Relaxed structures from a DFT study of these cases:
- HfCl4 adsorbed on a full inhibitor layer of (3-aminopropyl)triethoxysilane (bound by APTES + H* → SiC7H18NO2* + C2H6O; 1.4 per nm²) on amorphous SiO2 with 4.1 OH per nm²
- the reaction O-H* + HfCl4 → O-HfCl3* + HCl at a full inhibitor layer of (3-aminopropyl)triethoxysilane (bound by APTES + H* → SiC7H18NO2* + C2H6O; 1.4 per nm²) on amorphous SiO2 with 4.1 OH per nm²
- the reaction [C7H17NO2Si]H* + HfCl4 → [C7H17NO2Si]HfCl3* + HCl at a full inhibitor layer of (3-aminopropyl)triethoxysilane (bound by APTES + H* → SiC7H18NO2* + C2H6O; 1.4 per nm²) on amorphous SiO2 with 4.1 OH per nm²
- HfCl4 adsorbed on a full inhibitor layer of (3-aminopropyl)triethoxysilane (bound by APTES + H* → SiC7H18NO2* + C2H6O; 1.4 per nm²), less one molecule per cell, on amorphous SiO2 with 4.1 OH per nm²
- the reaction O-H* + HfCl4 → O-HfCl3* + HCl at a full inhibitor layer of (3-aminopropyl)triethoxysilane (bound by APTES + H* → SiC7H18NO2* + C2H6O; 1.4 per nm²), less one molecule per cell, on amorphous SiO2 with 4.1 OH per nm²
- the reaction [C7H17NO2Si]H* + HfCl4 → [C7H17NO2Si]HfCl3* + HCl at a full inhibitor layer of (3-aminopropyl)triethoxysilane (bound by APTES + H* → SiC7H18NO2* + C2H6O; 1.4 per nm²), less one molecule per cell, on amorphous SiO2 with 4.1 OH per nm²

They can include metastable forms and reference structures, such as a clean host or a free molecule. Learned potentials proposed many of the starting structures, and made any amorphous part.

A slab (C14H46N2O64Si31), relaxed in r2SCAN+rVV10 with the first 34 atoms held:
157
Lattice="12.0481 0 0 -0.1842 12.0409 0 0 0 27.5" pbc="T T F"
H 6.495 8.504 6
H 1.397 2.37 6.221
H 5.891 4.253 6.189
H 11.44 11.547 6.235
O 0.269 11.591 6.618
O 0.771 2.226 6.933
O 8.161 3.645 7.092
H 10.633 4.226 7.212
Si 6.606 3.958 7.436
Si 6.571 8.685 7.449
Si 0.771 0.764 7.654
O 7.192 10.182 7.743
H 2.94 4.14 7.884
Si 9.444 3.98 8.027
O 5.941 2.668 8.148
O 7.549 7.546 8.092
O 5.076 8.57 8.086
O 2.237 0.405 8.21
O 6.488 5.182 8.481
O 9.145 0.083 8.704
O 11.695 0.874 8.784
O 9.067 5.368 8.81
O 3.884 10.753 8.875
O 9.703 2.679 8.951
Si 7.654 6.183 8.968
Si 7.948 10.878 9
Si 3.326 0.06 9.347
Si 10.2 1.178 9.301
Si 4.285 9.267 9.312
O 8.806 9.659 9.647
O 2.968 8.441 9.835
O 6.863 11.426 10.101
O 5.329 9.28 10.562
O 2.308 11.819 10.685
Si 3.015 4.292 9.325
O 3.023 5.887 9.454
O 4.471 1.161 9.658
Si 5.364 2.511 9.667
O 4.378 3.739 9.994
O 1.794 3.588 10.129
O 7.327 6.432 10.532
Si 2.846 7.019 10.56
O 6.525 2.606 10.806
O 10.325 1.097 10.906
O 1.381 6.805 11.221
Si 9.183 9.469 11.217
O 11.707 3.271 11.527
O 10.657 10.03 11.48
Si 1.272 3.323 11.641
O 4.122 7.021 11.577
O 9.001 7.962 11.743
Si 7.087 11.488 11.704
O 9.016 3.171 11.798
Si 10.432 2.364 11.923
Si 4.965 8.388 11.912
Si 7.582 2.429 12.027
Si 7.672 7.054 11.98
Si 1.995 0.299 12.131
O 7.938 0.852 12.083
O 8.142 10.337 12.106
O 1.945 1.941 12.217
O 0.303 11.842 12.344
O 6.399 7.938 12.513
O 1.652 4.608 12.592
Si 1.122 6.158 12.688
O 5.823 11.299 12.69
O 3.962 9.248 12.841
Si 11.387 10.638 12.787
O 8.009 5.95 13.102
O 11.664 6.188 13.281
O 0.209 9.399 13.344
O 2.734 11.623 13.262
O 10.725 1.851 13.418
O 7.051 2.776 13.516
O 1.908 7.218 13.657
O 10.3 11.283 13.822
Si 3.351 10.27 13.94
H 2.867 3.552 14.247
H 4.553 5.71 14.213
H 7.81 10.077 14.151
Si 1.12 8.493 14.335
Si 5.936 11.266 14.342
Si 10.254 0.732 14.484
Si 8.377 6.027 14.69
O 7.169 10.343 14.821
O 6.182 0.72 14.907
O 8.731 1.091 14.881
Si 7.3 1.882 14.879
Si 11.285 6.497 14.866
O 9.722 6.921 14.913
O 2.256 9.507 14.87
O 4.551 10.681 14.919
H 5.228 4.323 15.033
H 1.007 2.594 15.148
C 4.681 5.26 15.204
C 2.805 3.588 15.332
O 8.676 4.546 15.273
O 0.088 7.817 15.377
H 2.59 5.724 15.517
O 7.165 6.762 15.467
H 3.474 2.806 15.713
N 1.401 3.338 15.719
H 0.311 4.566 15.699
O 11.198 0.818 15.782
C 3.298 4.946 15.809
O 11.603 5.253 15.806
H 2.582 0.636 16.077
O 7.005 2.718 16.222
H 7.408 3.6 16.211
H 9.09 4.586 16.201
Si 5.792 6.312 16.239
H 10.547 9.985 16.219
H 8.943 10.682 16.498
H 1.365 2.972 16.668
O 4.963 7.622 16.71
H 3.313 4.959 16.903
H 6.449 9.041 16.977
C 9.83 10.275 16.994
C 2.831 0.36 17.104
H 3.428 11.641 17.062
H 8.983 8.322 17.179
H 4.792 9.56 17.272
H 1.01 11.015 17.302
Si 11.153 0.702 17.428
H 9.37 2.346 17.438
C 5.496 8.742 17.426
O 6.378 5.444 17.517
H 9.973 5.863 17.499
H 3.235 1.239 17.612
H 11.574 3.665 17.742
H 5.079 3.858 17.776
N 9.391 5.099 17.825
C 9.452 9.07 17.822
O 10.412 11.271 17.842
C 1.433 11.876 17.832
O 0.635 0.871 17.968
H 8.486 5.488 18.077
C 10.15 2.073 18.159
H 10.337 8.633 18.288
C 5.559 4.641 18.371
C 10.947 3.317 18.566
H 8.747 9.348 18.607
H 4.778 5.267 18.822
H 1.698 11.541 18.838
C 5.654 8.442 18.902
H 9.621 1.677 19.034
H 7.169 3.364 18.975
C 10.052 4.475 18.987
H 6.388 7.652 19.068
H 4.701 8.127 19.332
H 11.621 3.064 19.389
C 6.421 4.01 19.436
H 5.989 9.338 19.429
H 10.64 5.215 19.542
H 9.28 4.106 19.666
H 6.925 4.775 20.031
H 5.81 3.403 20.106

A slab (C14Cl3H45HfN2O64Si31), relaxed in r2SCAN+rVV10 with the first 34 atoms held:
160
Lattice="12.0481 0 0 -0.1842 12.0409 0 0 0 30" pbc="T T F"
H 6.495 8.504 6
H 1.397 2.37 6.221
H 5.891 4.253 6.189
H 11.44 11.547 6.235
O 0.269 11.591 6.618
O 0.771 2.226 6.933
O 8.161 3.645 7.092
H 10.633 4.226 7.212
Si 6.606 3.958 7.436
Si 6.571 8.685 7.449
Si 0.771 0.764 7.654
O 7.192 10.182 7.744
H 2.94 4.14 7.884
Si 9.444 3.98 8.027
O 5.941 2.668 8.148
O 7.549 7.546 8.092
O 5.076 8.57 8.086
O 2.237 0.405 8.21
O 6.488 5.182 8.481
O 9.145 0.083 8.704
O 11.695 0.874 8.784
O 9.067 5.368 8.81
O 3.884 10.753 8.875
O 9.703 2.679 8.951
Si 7.654 6.183 8.968
Si 7.948 10.878 9.001
Si 3.326 0.06 9.346
Si 10.2 1.178 9.301
Si 4.285 9.267 9.312
O 8.806 9.659 9.647
O 2.968 8.441 9.835
O 6.863 11.426 10.101
O 5.329 9.28 10.562
O 2.308 11.819 10.685
Si 3.01 4.298 9.329
O 3 5.891 9.482
O 4.47 1.165 9.661
Si 5.362 2.517 9.665
O 4.378 3.748 9.988
O 1.797 3.585 10.137
O 7.327 6.442 10.535
Si 2.837 7.029 10.585
O 6.529 2.631 10.797
O 10.358 1.11 10.899
Si 9.183 9.465 11.217
O 1.393 6.808 11.293
O 11.724 3.299 11.547
O 10.673 9.994 11.456
O 4.116 7.043 11.599
Si 1.29 3.324 11.654
Si 7.109 11.505 11.702
O 9.041 3.188 11.781
O 8.998 7.962 11.751
Si 10.454 2.375 11.917
Si 4.972 8.402 11.919
O 7.991 0.869 11.994
Si 7.612 2.436 11.989
Si 7.665 7.06 11.99
Si 1.994 0.303 12.123
O 8.156 10.351 12.109
O 1.951 1.937 12.218
O 0.309 11.826 12.311
O 6.4 7.956 12.522
O 1.704 4.587 12.619
Si 11.445 10.581 12.744
O 5.864 11.392 12.732
Si 1.164 6.129 12.756
O 4.005 9.285 12.867
O 7.956 5.964 13.121
O 0.323 9.353 13.234
O 2.728 11.64 13.263
O 10.76 1.806 13.386
O 11.715 6.112 13.38
O 7.081 2.72 13.493
O 1.948 7.183 13.734
O 10.39 11.188 13.827
Si 3.361 10.305 13.945
H 4.879 5.62 14.305
Si 1.154 8.496 14.329
H 7.892 10.219 14.309
Si 10.318 0.653 14.42
Si 5.944 11.323 14.383
Si 8.508 5.792 14.649
O 8.75 0.89 14.711
H 2.765 4.497 14.698
Si 7.423 1.833 14.833
H 5.202 3.995 14.845
O 9.206 4.347 14.809
Si 11.278 6.535 14.917
O 9.705 6.88 14.89
O 2.284 9.514 14.875
O 7.115 10.325 14.869
O 4.533 10.773 14.937
O 6.222 0.763 15.015
C 4.808 4.96 15.181
O 0.062 7.888 15.35
H 8.75 3.796 15.481
C 3.335 4.827 15.572
O 11.206 0.843 15.745
O 7.344 6.045 15.73
H 5.706 8.4 15.668
H 2.935 5.802 15.863
H 1.221 3.42 15.952
O 11.736 5.401 15.97
H 2.399 0.921 16.06
O 7.525 2.823 16.08
H 3.58 2.876 16.428
Si 5.934 5.677 16.471
H 4.156 8.572 16.516
C 5.216 8.331 16.644
H 1.923 11.322 16.643
C 3.092 3.823 16.681
N 1.629 3.6 16.87
O 11.515 10.61 16.924
C 2.23 0.319 16.963
H 8.708 0.134 17.05
H 7.568 2.492 17.076
Si 11.606 0.171 17.18
O 5.304 7.008 17.156
H 5.749 10.314 17.293
H 4.318 0.192 17.399
H 1.475 2.737 17.399
H 11.513 8.679 17.52
O 1.024 0.777 17.604
H 3.506 4.164 17.632
C 5.867 9.282 17.625
H 6.934 9.068 17.707
O 6.121 4.673 17.753
Hf 0.243 5.239 17.828
C 3.392 0.445 17.919
C 11.504 9.655 17.995
C 8.939 0.042 18.115
H 3.477 1.464 18.303
H 8.751 11.01 18.328
C 10.319 0.64 18.426
H 10.278 1.733 18.397
Cl 2.024 6.633 18.388
H 1.575 9.685 18.396
H 10.562 9.74 18.547
N 7.667 2.114 18.561
Cl 10.41 6.449 18.629
H 5.406 9.174 18.61
H 6.865 0.197 18.654
H 3.082 11.813 18.768
C 7.809 0.686 18.906
C 0.633 9.804 18.935
H 6.819 2.504 18.955
H 8.433 2.656 18.95
C 5.822 5.038 19.103
H 4.938 5.682 19.131
H 7.223 6.659 19.257
H 10.635 0.385 19.443
Cl 11.954 3.511 19.431
H 0.636 10.776 19.434
H 5.565 4.11 19.629
H 7.889 5.1 19.737
H 0.586 9.025 19.699
C 6.993 5.723 19.767
H 7.975 0.55 19.981
H 6.761 5.946 20.811

A slab (C14H46N2O64Si31), relaxed in r2SCAN+rVV10 with the first 34 atoms held:
157
Lattice="12.0481 0 0 -0.1842 12.0409 0 0 0 27.5" pbc="T T F"
H 6.495 8.504 6
H 1.397 2.37 6.221
H 5.891 4.253 6.189
H 11.44 11.547 6.235
O 0.269 11.591 6.618
O 0.771 2.226 6.933
O 8.161 3.645 7.092
H 10.633 4.226 7.212
Si 6.606 3.958 7.436
Si 6.571 8.685 7.449
Si 0.771 0.764 7.654
O 7.192 10.182 7.743
H 2.94 4.14 7.884
Si 9.444 3.98 8.027
O 5.941 2.668 8.148
O 7.549 7.546 8.092
O 5.076 8.57 8.086
O 2.237 0.405 8.21
O 6.488 5.182 8.481
O 9.145 0.083 8.704
O 11.695 0.874 8.784
O 9.067 5.368 8.81
O 3.884 10.753 8.875
O 9.703 2.679 8.951
Si 7.654 6.183 8.968
Si 7.948 10.878 9
Si 3.326 0.06 9.347
Si 10.2 1.178 9.301
Si 4.285 9.267 9.312
O 8.806 9.659 9.647
O 2.968 8.441 9.835
O 6.863 11.426 10.101
O 5.329 9.28 10.562
O 2.308 11.819 10.685
Si 3.014 4.29 9.327
O 3.004 5.883 9.471
O 4.47 1.163 9.658
Si 5.364 2.513 9.668
O 4.382 3.744 9.991
O 1.8 3.567 10.125
O 7.306 6.443 10.52
Si 2.844 7.024 10.571
O 6.523 2.609 10.811
O 10.333 1.095 10.904
O 1.384 6.82 11.249
Si 9.184 9.467 11.217
O 11.708 3.28 11.516
O 10.665 10.003 11.493
Si 1.274 3.312 11.636
O 4.123 7.029 11.583
O 8.998 7.957 11.73
Si 7.091 11.491 11.707
O 9.02 3.175 11.786
Si 10.435 2.369 11.911
Si 4.971 8.392 11.917
Si 7.588 2.433 12.025
Si 7.665 7.056 11.963
Si 1.996 0.285 12.135
O 7.949 0.857 12.071
O 8.146 10.34 12.106
O 1.928 1.926 12.219
O 0.315 11.799 12.356
O 6.405 7.943 12.515
O 1.662 4.599 12.583
Si 1.135 6.148 12.708
O 5.836 11.321 12.712
Si 11.394 10.602 12.804
O 3.985 9.254 12.862
O 8.005 5.921 13.047
O 11.679 6.163 13.309
O 2.739 11.616 13.265
O 10.735 1.855 13.404
O 0.188 9.355 13.392
O 7.074 2.775 13.522
O 1.924 7.188 13.693
O 10.306 11.268 13.825
Si 3.358 10.27 13.956
H 7.827 10.116 14.204
H 2.531 3.698 14.421
H 4.473 5.474 14.399
Si 1.13 8.462 14.371
Si 5.938 11.294 14.366
Si 10.28 0.725 14.466
Si 8.391 5.98 14.629
O 9.681 6.956 14.837
O 6.199 0.749 14.938
O 8.756 1.069 14.864
Si 7.343 1.887 14.887
Si 11.238 6.502 14.871
O 2.267 9.49 14.876
O 7.161 10.362 14.855
O 4.544 10.718 14.941
O 8.837 4.501 15.154
H 5.134 4.109 15.273
C 4.626 5.072 15.408
O 7.121 6.549 15.42
O 0.111 7.751 15.414
C 2.587 3.607 15.503
H 9.756 4.496 15.506
H 0.774 2.628 15.569
O 11.248 0.854 15.741
H 3.205 2.727 15.718
O 11.366 5.197 15.796
H 0.151 4.551 15.856
H 2.625 5.721 15.93
H 10.17 9.577 15.864
H 2.117 0.577 15.995
N 1.211 3.433 16.013
C 3.261 4.842 16.078
O 7.126 2.743 16.231
H 7.64 3.565 16.253
Si 5.813 6.158 16.323
O 5.021 7.512 16.738
H 6.229 9.178 16.862
C 10.03 9.949 16.881
H 9.149 10.605 16.872
C 2.128 0.233 17.039
H 1.243 3.186 17
H 1.949 11.181 17.024
H 4.253 0.487 17.228
H 9.799 2.828 17.182
H 3.361 4.72 17.162
Si 11.485 0.272 17.269
O 11.204 10.689 17.252
H 3.861 9.785 17.386
H 8.964 8.204 17.52
C 5.612 8.56 17.521
O 6.5 5.401 17.605
O 0.946 0.695 17.704
C 3.342 0.767 17.761
H 3.305 1.857 17.826
H 10.708 8.157 17.839
C 9.825 8.798 17.835
H 5.216 3.865 18.126
C 10.218 2.634 18.175
H 11.22 3.081 18.182
C 4.512 9.373 18.157
H 9.305 0.679 18.295
H 8.581 4.983 18.27
H 6.264 8.123 18.287
C 10.304 1.119 18.406
C 5.811 4.649 18.608
H 4.937 10.2 18.731
H 3.389 0.368 18.775
H 3.911 8.757 18.828
H 10.071 5.23 18.892
H 4.19 6.052 18.934
H 9.652 9.155 18.852
N 9.182 4.773 19.06
H 8.377 2.868 19.249
C 9.365 3.339 19.228
H 6.582 4.156 19.2
H 10.614 0.91 19.436
C 4.962 5.527 19.501
H 5.585 6.27 20.002
H 9.811 3.159 20.213
H 4.473 4.92 20.266

A slab (C14Cl3H45HfN2O64Si31), relaxed in r2SCAN+rVV10 with the first 34 atoms held:
160
Lattice="12.0481 0 0 -0.1842 12.0409 0 0 0 30" pbc="T T F"
H 6.495 8.504 6
H 1.397 2.37 6.221
H 5.891 4.253 6.189
H 11.44 11.547 6.236
O 0.269 11.591 6.618
O 0.771 2.226 6.933
O 8.161 3.645 7.092
H 10.633 4.226 7.212
Si 6.606 3.958 7.436
Si 6.571 8.685 7.449
Si 0.771 0.764 7.654
O 7.192 10.182 7.744
H 2.94 4.14 7.884
Si 9.444 3.98 8.027
O 5.941 2.668 8.148
O 7.549 7.546 8.092
O 5.076 8.57 8.086
O 2.237 0.405 8.21
O 6.488 5.182 8.481
O 9.145 0.083 8.704
O 11.695 0.874 8.784
O 9.067 5.368 8.81
O 3.884 10.753 8.875
O 9.703 2.679 8.951
Si 7.654 6.183 8.968
Si 7.948 10.878 9.001
Si 3.326 0.06 9.346
Si 10.2 1.178 9.301
Si 4.285 9.267 9.312
O 8.806 9.659 9.647
O 2.968 8.441 9.835
O 6.863 11.426 10.101
O 5.329 9.28 10.562
O 2.308 11.819 10.685
Si 3.022 4.295 9.327
O 3.025 5.89 9.46
O 4.47 1.163 9.657
Si 5.365 2.511 9.667
O 4.387 3.745 9.991
O 1.808 3.585 10.136
O 7.303 6.442 10.52
Si 2.85 7.021 10.567
O 6.524 2.603 10.809
O 10.337 1.103 10.903
O 1.391 6.799 11.241
Si 9.179 9.461 11.218
O 11.711 3.295 11.503
O 10.662 9.994 11.494
Si 1.277 3.319 11.644
O 4.123 7.031 11.586
O 8.992 7.951 11.733
Si 7.093 11.493 11.707
O 9.017 3.185 11.774
Si 10.437 2.387 11.898
Si 4.968 8.395 11.919
Si 7.593 2.43 12.02
Si 7.657 7.053 11.966
Si 1.991 0.286 12.133
O 7.96 0.856 12.066
O 8.14 10.335 12.106
O 1.925 1.925 12.216
O 0.31 11.798 12.342
O 6.402 7.948 12.517
O 1.664 4.593 12.608
Si 1.134 6.146 12.707
O 5.836 11.336 12.714
Si 11.39 10.604 12.8
O 3.986 9.259 12.864
O 7.973 5.917 13.056
O 11.671 6.175 13.287
O 2.727 11.612 13.266
O 10.734 1.881 13.392
O 0.177 9.361 13.405
O 7.078 2.766 13.518
O 1.918 7.195 13.686
O 10.301 11.286 13.807
Si 3.35 10.27 13.958
H 7.811 10.106 14.191
Si 10.296 0.745 14.446
Si 1.119 8.459 14.376
Si 5.932 11.296 14.367
H 4.474 5.422 14.499
H 2.356 3.722 14.648
Si 8.384 5.959 14.632
O 9.667 6.951 14.815
O 7.145 10.344 14.847
O 8.773 1.073 14.868
Si 7.356 1.884 14.884
Si 11.226 6.489 14.855
O 2.264 9.483 14.879
O 4.533 10.73 14.941
O 6.214 0.745 14.953
O 8.854 4.483 15.142
O 0.105 7.728 15.41
H 5.051 4.077 15.459
H 9.791 4.495 15.464
C 4.591 5.071 15.531
O 7.125 6.492 15.468
H 10.18 9.391 15.647
O 11.285 0.874 15.709
C 2.488 3.698 15.729
O 11.33 5.17 15.75
H 2.147 0.605 16.047
H 3.11 2.825 15.96
H 0.145 4.549 15.987
H 2.609 5.841 15.971
H 0.735 2.673 16.106
O 7.152 2.759 16.221
H 7.698 3.564 16.204
C 3.207 4.953 16.196
N 1.152 3.571 16.347
Si 5.826 6.148 16.399
H 9.2 10.594 16.482
C 10.022 9.878 16.61
O 5.069 7.522 16.806
H 6.3 9.172 16.917
O 11.241 10.559 16.96
H 2.016 11.146 16.982
C 2.138 0.194 17.067
Si 11.486 0.128 17.171
H 10.092 2.724 17.257
H 3.288 4.919 17.288
H 4.239 0.535 17.363
H 1.236 3.573 17.361
H 8.786 8.303 17.37
H 3.936 9.815 17.417
C 5.67 8.57 17.58
O 0.909 0.55 17.713
O 6.502 5.396 17.702
C 9.675 8.863 17.668
H 10.505 8.165 17.799
C 3.294 0.738 17.872
H 9.22 0.442 17.977
H 3.197 1.818 18.004
H 5.096 3.936 18.137
C 4.578 9.407 18.198
C 10.198 0.82 18.3
C 10.179 2.351 18.284
H 6.311 8.132 18.356
H 8.41 4.804 18.475
H 9.477 9.346 18.626
H 8.082 2.574 18.688
H 11.126 2.742 18.677
C 5.731 4.658 18.664
H 5.011 10.235 18.762
H 3.319 0.277 18.86
H 3.965 8.809 18.874
H 4.201 6.157 19.006
C 9.031 2.92 19.109
Cl 0.113 6.018 19.113
N 9.042 4.386 19.16
H 10.352 0.45 19.319
H 6.445 4.083 19.254
C 4.925 5.565 19.569
H 9.097 2.526 20.128
H 5.587 6.249 20.103
H 4.382 4.969 20.305
Hf 10.174 5.549 20.269
Cl 8.905 7.432 20.782
Cl 10.692 4.254 22.123

A slab (C7Cl4H29HfNO62Si30), relaxed in r2SCAN+rVV10 with the first 34 atoms held:
134
Lattice="12.0481 0 0 -0.1842 12.0409 0 0 0 27.5" pbc="T T F"
H 6.495 8.504 6
H 1.397 2.37 6.221
H 5.891 4.253 6.189
H 11.44 11.547 6.235
O 0.269 11.591 6.618
O 0.771 2.226 6.933
O 8.161 3.645 7.092
H 10.633 4.226 7.212
Si 6.606 3.958 7.436
Si 6.571 8.685 7.449
Si 0.771 0.764 7.654
O 7.192 10.182 7.743
H 2.94 4.14 7.884
Si 9.444 3.98 8.027
O 5.941 2.668 8.148
O 7.549 7.546 8.092
O 5.076 8.57 8.086
O 2.237 0.405 8.21
O 6.488 5.182 8.481
O 9.145 0.083 8.704
O 11.695 0.874 8.784
O 9.067 5.368 8.81
O 3.884 10.753 8.875
O 9.703 2.679 8.951
Si 7.654 6.183 8.968
Si 7.948 10.878 9
Si 3.326 0.06 9.347
Si 10.2 1.178 9.301
Si 4.285 9.267 9.312
O 8.806 9.659 9.647
O 2.968 8.441 9.835
O 6.863 11.426 10.101
O 5.329 9.28 10.562
O 2.308 11.819 10.685
Si 3.014 4.307 9.335
O 3.024 5.902 9.476
O 4.472 1.164 9.661
Si 5.366 2.515 9.671
O 4.378 3.744 9.989
O 1.799 3.641 10.181
O 7.289 6.464 10.51
Si 2.854 7.03 10.588
O 6.52 2.634 10.822
O 10.341 1.087 10.899
Si 9.192 9.461 11.212
O 1.414 6.805 11.301
O 10.691 9.972 11.434
O 11.715 3.266 11.551
O 4.125 7.046 11.608
Si 1.276 3.333 11.684
O 8.994 7.952 11.735
Si 7.108 11.486 11.708
O 9.045 3.17 11.79
Si 10.448 2.339 11.93
Si 4.971 8.413 11.929
O 7.969 0.859 12.019
Si 7.611 2.428 12.011
Si 7.649 7.066 11.956
Si 2 0.314 12.124
O 8.179 10.353 12.103
O 1.968 1.951 12.223
O 0.303 11.857 12.276
O 6.403 7.96 12.525
O 1.612 4.593 12.695
Si 11.477 10.582 12.703
O 5.872 11.343 12.743
Si 1.11 6.152 12.755
O 3.985 9.28 12.87
O 7.94 5.887 13.008
O 0.412 9.376 13.146
O 11.616 6.24 13.279
O 2.723 11.642 13.264
O 10.745 1.782 13.405
O 7.139 2.72 13.539
O 1.883 7.149 13.798
O 10.426 11.148 13.809
Si 3.353 10.31 13.957
H 5.12 4.712 14.117
Si 1.143 8.527 14.319
Si 5.951 11.285 14.4
Si 10.368 0.598 14.451
H 7.958 10.274 14.498
Si 8.392 5.861 14.567
H 3.519 2.984 14.657
O 9.541 7.012 14.749
O 8.796 0.842 14.752
Si 11.123 6.734 14.773
Si 7.475 1.774 14.853
O 9.178 4.486 14.945
H 3.798 5.543 14.889
O 2.274 9.519 14.885
O 7.087 10.263 14.905
O 4.533 10.754 14.942
O 6.247 0.742 14.989
C 4.605 4.821 15.078
O -0.08 8.023 15.26
C 4.031 3.456 15.505
H 8.702 3.832 15.516
O 7.128 6.132 15.503
H 1.848 4.766 15.607
O 11.318 0.642 15.741
H 10.732 4.821 15.702
H 4.838 2.774 15.776
H 1.226 3.278 15.806
O 11.451 5.495 15.824
O 7.681 2.708 16.143
H 5.845 8.445 16.064
H 4.086 8.213 16.214
N 1.721 4.023 16.292
Si 5.789 5.603 16.292
H 11.217 1.36 16.388
H 7.001 3.273 16.616
C 3.07 3.531 16.686
C 5.039 8.166 16.749
H 2.931 2.552 17.146
O 5.237 6.813 17.194
O 6.229 4.417 17.349
Cl 1.887 6.836 17.423
H 3.457 4.197 17.459
Cl 10.937 3.116 17.564
H 4.837 10.104 17.632
Hf 0.344 5.079 17.892
C 5.016 9.077 17.951
H 7.357 5.721 18.529
H 5.968 9.037 18.482
C 6.898 4.733 18.61
H 4.218 8.781 18.634
H 7.697 3.997 18.724
Cl 10.669 6.394 18.814
H 5.114 5.415 19.592
Cl 1.464 4.167 19.721
C 5.903 4.676 19.74
H 5.452 3.686 19.81
H 6.406 4.892 20.684

A slab (C7Cl4H29HfNO62Si30), relaxed in r2SCAN+rVV10 with the first 34 atoms held:
134
Lattice="12.0481 0 0 -0.1842 12.0409 0 0 0 27.5" pbc="T T F"
H 6.495 8.504 6
H 1.397 2.37 6.221
H 5.891 4.253 6.189
H 11.44 11.547 6.235
O 0.269 11.591 6.618
O 0.771 2.226 6.933
O 8.161 3.645 7.092
H 10.633 4.226 7.212
Si 6.606 3.958 7.436
Si 6.571 8.685 7.449
Si 0.771 0.764 7.654
O 7.192 10.182 7.743
H 2.94 4.14 7.884
Si 9.444 3.98 8.027
O 5.941 2.668 8.148
O 7.549 7.546 8.092
O 5.076 8.57 8.086
O 2.237 0.405 8.21
O 6.488 5.182 8.481
O 9.145 0.083 8.704
O 11.695 0.874 8.784
O 9.067 5.368 8.81
O 3.884 10.753 8.875
O 9.703 2.679 8.951
Si 7.654 6.183 8.968
Si 7.948 10.878 9
Si 3.326 0.06 9.347
Si 10.2 1.178 9.301
Si 4.285 9.267 9.312
O 8.806 9.659 9.647
O 2.968 8.441 9.835
O 6.863 11.426 10.101
O 5.329 9.28 10.562
O 2.308 11.819 10.685
Si 3.016 4.303 9.328
O 3.03 5.898 9.457
O 4.471 1.164 9.662
Si 5.358 2.517 9.658
O 4.378 3.745 9.99
O 1.805 3.609 10.153
O 7.303 6.449 10.518
Si 2.854 7.023 10.572
O 6.54 2.642 10.77
O 10.34 1.092 10.902
Si 9.169 9.475 11.228
O 1.405 6.794 11.258
O 11.722 3.274 11.52
O 10.641 10.024 11.529
O 4.128 7.035 11.589
Si 1.284 3.324 11.661
O 8.986 7.962 11.737
Si 7.084 11.499 11.708
O 9.048 3.181 11.777
Si 10.456 2.36 11.913
Si 4.972 8.398 11.922
O 7.951 0.873 12.013
Si 7.609 2.446 11.964
Si 7.659 7.056 11.965
Si 1.991 0.292 12.129
O 8.138 10.356 12.116
O 1.948 1.932 12.221
O 0.302 11.823 12.32
O 6.402 7.943 12.524
O 1.641 4.589 12.646
Si 1.116 6.147 12.72
O 5.839 11.369 12.734
Si 11.428 10.605 12.811
O 3.995 9.263 12.874
O 7.969 5.896 13.034
O 11.641 6.245 13.25
O 0.266 9.359 13.322
O 2.708 11.606 13.267
O 10.759 1.832 13.401
O 7.073 2.782 13.46
O 1.921 7.158 13.726
O 10.434 11.261 13.936
Si 3.336 10.271 13.962
Si 1.121 8.45 14.362
Si 5.904 11.325 14.392
Si 10.296 0.729 14.487
H 7.926 10.343 14.474
Si 8.426 5.855 14.592
O 8.711 0.945 14.7
Si 7.366 1.841 14.766
H 2.293 3.717 14.81
H 4.58 5.095 14.803
Si 11.206 6.503 14.846
O 9.62 6.935 14.814
O 6.158 0.807 14.937
O 2.267 9.465 14.888
O 7.071 10.346 14.913
O 4.509 10.75 14.946
O 9.073 4.402 15.006
H 10.041 4.529 15.375
O 0.049 7.789 15.38
O 7.114 6.099 15.492
H 5.029 3.627 15.638
H 8.197 3.576 15.74
O 11.385 5.171 15.679
C 4.685 4.65 15.803
O 11.104 1.013 15.866
C 2.437 3.543 15.877
H 2.914 2.57 16.011
O 7.46 2.872 16.033
H 5.765 8.404 15.951
H 0.591 2.61 16.233
H 0.386 4.291 16.155
H 2.825 5.603 16.404
N 1.07 3.479 16.489
C 3.31 4.626 16.497
H 4.092 8.236 16.524
H 10.57 1.28 16.63
Si 6.03 5.641 16.624
C 5.142 8.23 16.833
O 5.438 6.932 17.382
H 1.125 3.497 17.506
H 8.177 7.351 17.546
H 5.128 10.266 17.509
H 3.428 4.418 17.565
H 9.356 6.023 17.707
Cl 7.936 0.316 17.944
O 6.882 4.829 17.852
C 5.399 9.279 17.885
Cl 5.018 2.139 17.962
Cl 9.734 3.217 18.059
Hf 7.356 2.587 18.233
C 8.599 6.612 18.227
H 6.455 9.303 18.16
C 7.551 5.727 18.848
H 4.808 9.075 18.779
H 9.097 7.154 19.035
H 6.756 6.295 19.326
H 7.995 5.055 19.576
Cl 7.251 2.77 20.568
